Relaxed surfaces of CaNaBi (P4/nmm)

Miller indices refer to the conventional cell with roughly a = 4.7 Å, c = 8.3 Å. A slab's termination, or an adsorbate's site, needn't be the most stable one. Unless it was free, the lattice is the bulk crystal's, which may come from another functional.

A (110) slab (10 Bi, 10 Ca and 10 Na atoms), relaxed in r2SCAN:
30
Lattice="6.6132 0 0 0 8.4566 0 0 0 31.553" pbc="T T F"
Na 1.653 0 7.468
Bi 0.056 2.235 9.08
Bi 3.25 6.222 9.08
Ca 3.31 3.08 9.386
Ca 6.61 5.376 9.386
Na 4.96 0 10.543
Na 1.653 0 10.796
Bi 3.335 2.235 12.502
Ca 0.02 2.967 12.467
Ca 3.287 5.49 12.467
Bi 6.585 6.222 12.502
Na 1.653 0 14.127
Na 4.96 0 14.091
Bi 0.011 2.222 15.777
Ca 3.317 3.014 15.777
Ca 6.603 5.442 15.777
Bi 3.296 6.235 15.777
Na 1.653 0 17.426
Na 4.96 0 17.462
Bi 3.335 2.235 19.051
Ca 0.02 2.967 19.086
Ca 3.287 5.49 19.086
Bi 6.585 6.222 19.051
Na 1.653 0 20.757
Na 4.96 0 21.01
Ca 3.31 3.08 22.167
Ca 6.61 5.376 22.167
Bi 0.056 2.235 22.473
Bi 3.25 6.222 22.473
Na 1.653 0 24.085

A (110) slab (10 Bi, 10 Ca and 10 Na atoms), relaxed in r2SCAN with the first 12 atoms held:
30
Lattice="6.6132 0 0 0 8.4566 0 0 0 29.8997" pbc="T T F"
Na 1.653 0 12.47
Na 4.96 0 12.47
Bi 3.307 2.233 14.123
Ca 0 3.007 14.123
Ca 3.307 5.45 14.123
Bi 0 6.223 14.123
Na 1.653 0 15.777
Na 4.96 0 15.777
Bi 0 2.233 17.43
Ca 3.307 3.007 17.43
Ca 0 5.45 17.43
Bi 3.307 6.223 17.43
Bi 3.307 2.316 7.585
Bi 0 6.14 7.585
Ca 0 3.016 7.693
Ca 3.307 5.441 7.693
Na 1.653 0 8.948
Na 4.96 0 8.948
Ca 3.307 2.997 10.767
Ca 0 5.459 10.767
Bi 0 2.206 10.921
Bi 3.307 6.251 10.921
Na 1.653 0 19.163
Na 4.96 0 19.163
Ca 0 3.072 20.536
Ca 3.307 5.384 20.536
Bi 3.307 2.193 20.947
Bi 0 6.264 20.947
Na 1.653 0 22.587
Na 4.96 0 22.587

A (111) slab (10 Bi, 10 Ca and 10 Na atoms), relaxed in r2SCAN:
30
Lattice="6.6132 0 0 3.3066 9.08 0 0 0 28.7914" pbc="T T F"
Bi 6.613 0.372 7.53
Ca 3.307 1.019 7.942
Na 4.846 6.781 8.035
Na 8.38 6.781 8.035
Ca 6.613 3.128 8.916
Bi 3.307 4.079 8.906
Bi 6.613 8.112 10.537
Ca 3.307 8.839 10.838
Na 4.949 5.486 11.276
Na 8.278 5.486 11.276
Ca 3.307 2.065 11.773
Bi 6.613 2.776 12.109
Bi 3.307 6.953 13.68
Ca 6.613 7.665 13.921
Na 1.664 4.263 14.396
Na 4.949 4.263 14.396
Ca 6.613 0.862 14.87
Bi 3.307 1.574 15.112
Bi 6.613 5.75 16.683
Ca 3.307 6.462 17.019
Na 1.664 3.04 17.515
Na 4.949 3.04 17.515
Ca 6.613 8.768 17.954
Bi 6.613 0.415 18.254
Bi 3.307 4.448 19.886
Ca 6.613 5.399 19.875
Na 1.767 1.746 20.757
Na 4.846 1.746 20.757
Ca 3.307 7.508 20.849
Bi 6.613 8.155 21.262

A (101) slab (8 Bi, 8 Ca and 8 Na atoms), relaxed in r2SCAN:
24
Lattice="4.6763 0 0 0 9.6634 0 0 0 30.525" pbc="T T F"
Na 1.169 7.796 7.892
Ca 1.169 2.025 8.043
Bi 3.507 0.199 9.068
Bi 1.169 4.851 9.158
Na 3.507 6.731 10.008
Ca 3.507 3.128 10.82
Ca 1.169 9.407 11.607
Na 1.169 5.709 12.18
Bi 1.169 2.569 13.191
Bi 3.507 7.67 13.233
Na 3.507 4.572 14.24
Ca 3.507 0.789 14.853
Ca 1.169 7.223 15.672
Na 1.169 3.44 16.285
Bi 1.169 0.342 17.292
Bi 3.507 5.443 17.334
Na 3.507 2.303 18.345
Ca 3.507 8.269 18.918
Ca 1.169 4.884 19.705
Na 1.169 1.282 20.517
Bi 3.507 3.162 21.367
Bi 1.169 7.813 21.457
Ca 3.507 5.987 22.482
Na 3.507 0.216 22.632

A (210) slab (10 Bi, 10 Ca and 10 Na atoms), relaxed in r2SCAN:
30
Lattice="8.4566 0 0 0 10.4564 0 0 0 24.4308" pbc="T T F"
Na 0.016 5.138 6.478
Bi 2.24 3.137 7.334
Na 1.28 0.278 7.496
Ca 5.259 3.008 7.901
Bi 6.234 5.908 8.507
Ca 3.045 5.858 8.857
Na 0.018 3.56 9.495
Bi 2.306 8.9 9.688
Ca 5.451 8.846 9.777
Bi 6.209 1.516 10.544
Na 0.015 6.831 10.497
Ca 2.964 1.598 10.661
Na 0.028 9.978 11.543
Bi 2.195 4.693 11.734
Ca 5.508 4.714 11.677
Bi 6.261 7.855 12.697
Ca 2.948 7.834 12.754
Na 8.429 2.57 12.887
Ca 5.492 0.493 13.769
Bi 2.247 0.575 13.887
Na 8.441 5.717 13.933
Bi 6.15 3.647 14.743
Ca 3.005 3.701 14.654
Na 8.439 8.987 14.935
Ca 5.412 6.69 15.574
Bi 2.223 6.64 15.924
Ca 3.197 9.54 16.529
Na 7.177 1.813 16.935
Bi 6.217 9.41 17.097
Na 8.44 7.41 17.953
